Relaxed structures: Im-3m Na(100) on P6/mmm NbB2(10-11)

6 cells of Na(100) on 8 of NbB2(10-11), with [001] along [10-1-2]; the film is strained by +2.0% and −1.2% in the plane and −0.4% along its normal. The learned potential PET-MAD placed the film on the substrate, for up to three pairs of terminations. DFT then relaxed up to 6 Å on each side of the interface, with the rest of the substrate held and the rest of the film rigid, and the same atoms of each slab alone.

The interface (B96Na36Nb48), relaxed in r2SCAN+rVV10:
180
Lattice="0 8.5368 0 -12.393 0 0 0 0 38.4" pbc="T T F"
B -12.391 1.913 7.667
B -9.293 1.913 7.667
B -6.195 1.913 7.667
B -3.097 1.913 7.667
B -10.842 6.182 7.667
B -7.744 6.182 7.667
B -4.646 6.182 7.667
B -1.548 6.182 7.667
Nb -10.842 0.122 8.057
Nb -7.744 0.122 8.057
Nb -4.645 0.122 8.057
Nb -1.547 0.122 8.057
B -10.843 2.544 8.073
B -7.745 2.544 8.073
B -4.646 2.544 8.073
B -1.548 2.544 8.073
Nb -12.391 4.39 8.057
Nb -9.293 4.39 8.057
Nb -6.195 4.39 8.057
Nb -3.096 4.39 8.057
B -9.294 6.812 8.073
B -6.196 6.812 8.073
B -3.097 6.812 8.073
B 0.001 6.812 8.073
B -10.843 3.641 9.696
B -7.745 3.641 9.696
B -4.646 3.641 9.696
B -1.548 3.641 9.696
B -9.294 7.91 9.696
B -6.196 7.91 9.696
B -3.097 7.91 9.696
B 0.001 7.91 9.696
Nb -12.392 1.806 10.059
Nb -9.293 1.806 10.059
Nb -6.195 1.806 10.059
Nb -3.097 1.806 10.059
Nb -10.843 6.074 10.059
Nb -7.744 6.074 10.059
Nb -4.646 6.074 10.059
Nb -1.548 6.074 10.059
B -9.295 4.215 10.388
B -6.196 4.215 10.388
B -3.098 4.215 10.388
B 0 4.215 10.388
B -10.844 8.483 10.388
B -7.745 8.483 10.388
B -4.647 8.483 10.388
B -1.549 8.483 10.388
B -10.844 1.079 11.785
B -7.746 1.079 11.785
B -4.647 1.079 11.785
B -1.549 1.079 11.785
B -9.295 5.347 11.785
B -6.197 5.347 11.785
B -3.098 5.347 11.785
B 0 5.347 11.785
Nb -10.843 3.492 12.134
Nb -7.745 3.492 12.134
Nb -4.647 3.492 12.134
Nb -1.548 3.492 12.134
Nb -9.294 7.761 12.134
Nb -6.196 7.761 12.134
Nb -3.098 7.761 12.134
Nb 0.001 7.761 12.134
B -9.295 1.624 12.484
B -6.197 1.624 12.484
B -3.098 1.624 12.484
B 0 1.624 12.484
B -10.844 5.892 12.484
B -7.746 5.892 12.484
B -4.647 5.892 12.484
B -1.549 5.892 12.484
B -9.295 2.748 13.875
B -6.197 2.748 13.875
B -3.098 2.748 13.875
B 0 2.748 13.875
B -10.844 7.016 13.875
B -7.746 7.016 13.875
B -4.647 7.016 13.875
B -1.549 7.016 13.875
Nb -10.843 0.909 14.208
Nb -7.745 0.908 14.209
Nb -4.648 0.909 14.208
Nb -1.549 0.908 14.208
Nb -12.392 5.176 14.207
Nb -9.294 5.178 14.211
Nb -6.197 5.178 14.21
Nb -3.099 5.175 14.207
B -10.842 3.315 14.573
B -7.746 3.314 14.578
B -4.65 3.315 14.575
B -1.548 3.314 14.573
B -12.391 7.583 14.573
B -9.294 7.583 14.575
B -6.197 7.584 14.572
B -3.1 7.582 14.573
B -12.391 0.201 15.972
B -9.296 0.203 15.975
B -6.197 0.201 15.971
B -3.097 0.2 15.97
B -10.841 4.467 15.975
B -7.745 4.47 15.983
B -4.651 4.469 15.975
B -1.55 4.469 15.967
Nb -12.392 2.619 16.285
Nb -9.294 2.621 16.295
Nb -6.197 2.623 16.299
Nb -3.098 2.618 16.287
Nb -10.844 6.891 16.295
Nb -7.745 6.889 16.291
Nb -4.648 6.887 16.289
Nb -1.55 6.886 16.284
B -10.845 0.783 16.658
B -7.748 0.786 16.656
B -4.644 0.784 16.653
B -1.547 0.782 16.652
B -3.102 5.05 16.651
B -12.391 5.052 16.65
B -9.291 5.053 16.663
B -6.199 5.05 16.664
B -7.745 1.908 18.23
B -4.644 1.907 18.217
B -1.544 1.907 18.219
B -9.293 6.181 18.224
B -3.1 6.172 18.208
B 0 6.175 18.211
Nb -9.3 0.073 18.286
Nb -6.19 0.076 18.27
Nb -3.09 0.064 18.287
Nb -0.01 0.07 18.283
B -10.841 1.899 18.303
Nb -10.845 4.341 18.282
Nb -7.747 4.342 18.308
Nb -4.651 4.335 18.291
Nb -1.549 4.335 18.272
B -6.195 6.174 18.279
B -12.386 2.506 18.706
B -9.291 2.495 18.742
B -3.093 2.498 18.696
B -10.848 6.764 18.741
B -7.741 6.778 18.721
B -4.643 6.77 18.709
B -1.551 6.758 18.701
B -6.194 2.487 18.752
Na -7.83 1.358 20.834
Na -4.487 1.647 20.832
Na -1.391 2.102 20.833
Na -3.191 5.839 20.787
Na -0.102 5.865 20.834
Na -9.159 6.201 20.863
Na -6.045 7.146 21.095
Na -11.06 0.156 21.276
Na -10.433 3.248 21.325
Na -6.379 4.06 21.488
Na -2.273 8.123 22.986
Na -2.496 3.833 23.367
Na -8.62 1.389 24.32
Na -8.521 5.706 24.344
Na -4.935 1.495 24.406
Na -12.216 5.874 24.404
Na -12.325 1.643 24.508
Na -4.824 5.984 24.498
Na -10.634 3.673 26.834
Na -6.503 3.673 26.834
Na -2.372 3.673 26.834
Na -10.634 7.942 26.834
Na -6.503 7.942 26.834
Na -2.372 7.942 26.834
Na -8.571 1.541 28.883
Na -4.44 1.541 28.883
Na -0.309 1.541 28.883
Na -8.571 5.809 28.883
Na -4.44 5.809 28.883
Na -0.309 5.809 28.883
Na -10.635 3.678 31.023
Na -6.504 3.678 31.023
Na -2.373 3.678 31.023
Na -10.635 7.947 31.023
Na -6.504 7.947 31.023
Na -2.373 7.947 31.023

The strained slab of Im-3m Na(100) alone (Na36), relaxed in r2SCAN+rVV10:
36
Lattice="0 8.5368 0 -12.393 0 0 0 0 24" pbc="T T F"
Na -8.56 1.532 6.545
Na -4.424 1.53 6.546
Na -0.301 1.531 6.544
Na -8.559 5.8 6.545
Na -4.421 5.798 6.546
Na -0.299 5.798 6.545
Na -10.625 3.666 8.787
Na -6.493 3.666 8.787
Na -2.361 3.664 8.793
Na -10.627 7.934 8.785
Na -6.492 7.933 8.785
Na -2.36 7.934 8.791
Na -8.558 1.53 10.967
Na -4.43 1.531 10.97
Na -0.294 1.531 10.972
Na -8.559 5.801 10.968
Na -4.428 5.8 10.97
Na -0.294 5.8 10.972
Na -10.622 3.665 13.035
Na -6.491 3.665 13.035
Na -2.36 3.665 13.035
Na -10.622 7.934 13.035
Na -6.491 7.934 13.035
Na -2.36 7.934 13.035
Na -8.559 1.533 15.084
Na -4.428 1.533 15.084
Na -0.297 1.533 15.084
Na -8.559 5.802 15.084
Na -4.428 5.802 15.084
Na -0.297 5.802 15.084
Na -10.623 3.67 17.224
Na -6.492 3.67 17.224
Na -2.361 3.67 17.224
Na -10.623 7.939 17.224
Na -6.492 7.939 17.224
Na -2.361 7.939 17.224
